Relaxed point defects in CuAlTe2 (I-42d)

Each is one defect in a periodic cell, named by the atoms that it adds and removes. Nearby atoms may have rearranged, and its site needn't be the most stable one. Unless it was free, the lattice is the bulk crystal's, which may come from another functional.

One Cu vacancy (Al24Cu23Te48, charge -1), relaxed in r2SCAN:
95
Lattice="-9.0633 -9.0633 -6.0024 9.0633 -9.0633 -6.0024 6.0422 -6.0422 12.0049" pbc="T T T"
Te 1.432 -16.676 -10.57
Cu 0.036 -15.142 -9.043
Te -1.509 -16.58 -7.523
Te 1.508 -13.653 -7.516
Al -6.062 -12.063 -6.051
Cu 3.021 -15.115 -6.013
Al 0.005 -12.093 -6.013
Al 6.072 -12.061 -5.964
Cu -3.029 -9.072 -6.006
Te 7.637 -10.522 -4.566
Te 4.482 -19.628 -4.515
Te 1.553 -16.616 -4.507
Te -1.561 -13.596 -4.507
Te 4.478 -13.603 -4.512
Te -4.486 -10.587 -4.504
Te 1.565 -10.581 -4.508
Te -1.564 -7.557 -4.508
Te 4.49 -7.55 -4.503
Cu 3.021 -18.122 -3.004
Al -0.009 -15.11 -3.003
Al 6.041 -15.1 -3.003
Cu -3.021 -12.083 -3.003
Cu 3.02 -12.097 -2.998
Cu 9.033 -12.055 -3.035
Al 0 -9.067 -3.008
Al 6.068 -9.109 -3.042
Al -6.06 -9.023 -3.043
Cu 3.027 -6.05 -3.002
Cu -3.014 -6.035 -3.004
Te 1.509 -19.586 -1.5
Te 4.532 -16.662 -1.496
Te -4.529 -13.553 -1.502
Te 1.498 -13.553 -1.495
Te 7.56 -13.544 -1.508
Te -1.509 -10.62 -1.5
Te 4.526 -10.617 -1.502
Te 10.583 -10.62 -1.519
Te -4.524 -7.51 -1.51
Te 1.507 -7.51 -1.502
Te -1.511 -4.576 -1.502
Te 4.543 -4.592 -1.496
Cu 6.044 -18.137 -0.001
Al 3.013 -15.111 0.007
Al 9.068 -15.098 0.002
Cu -0.011 -12.087 0.013
Cu 6.042 -12.083 -0.005
Al -3.022 -9.056 0
Al 3.018 -9.069 0.001
Al 9.068 -9.067 -0.023
Cu 6.054 -6.062 -0.004
Cu 0.002 -6.038 0.002
Te 4.577 -19.646 1.498
Te 1.454 -16.612 1.508
Te 7.509 -16.619 1.496
Te -1.467 -13.594 1.517
Te 4.579 -13.594 1.499
Te 10.636 -13.606 1.508
Te 1.46 -10.574 1.504
Te 7.508 -10.571 1.494
Te -1.455 -7.554 1.507
Te 4.579 -7.559 1.5
Te 1.468 -4.524 1.496
Al 3.021 -18.141 2.991
Al 9.074 -18.129 3.002
Cu -0.029 -15.134 3.035
Cu 6.045 -15.109 2.997
Cu 12.12 -15.078 3.042
Al -3.066 -12.1 3.025
Al 3.013 -12.09 3.009
Al 9.075 -12.082 2.994
Cu 0.004 -9.066 3.013
Cu 6.04 -9.068 3.005
Al 3.016 -6.034 2.991
Te 4.531 -16.575 4.495
Te 10.577 -16.578 4.499
Te -1.565 -16.547 4.549
Te 1.506 -13.636 4.503
Te 7.557 -13.642 4.495
Te -1.506 -10.536 4.498
Te 4.529 -10.531 4.506
Te 1.519 -7.593 4.503
Te 7.544 -7.598 4.512
Te 13.659 -13.67 4.556
Cu 9.072 -15.105 6
Al -0.024 -12.106 6.047
Al 6.046 -12.088 6.005
Al 12.112 -12.113 5.96
Cu 3.031 -9.052 6.01
Cu 9.063 -9.064 6.006
Al 6.036 -6.038 6.024
Cu 3.018 -3.022 5.996
Te 1.567 -10.568 7.495
Te 7.601 -10.582 7.501
Te 4.49 -7.554 7.516
Al 6.084 -9.046 9.032
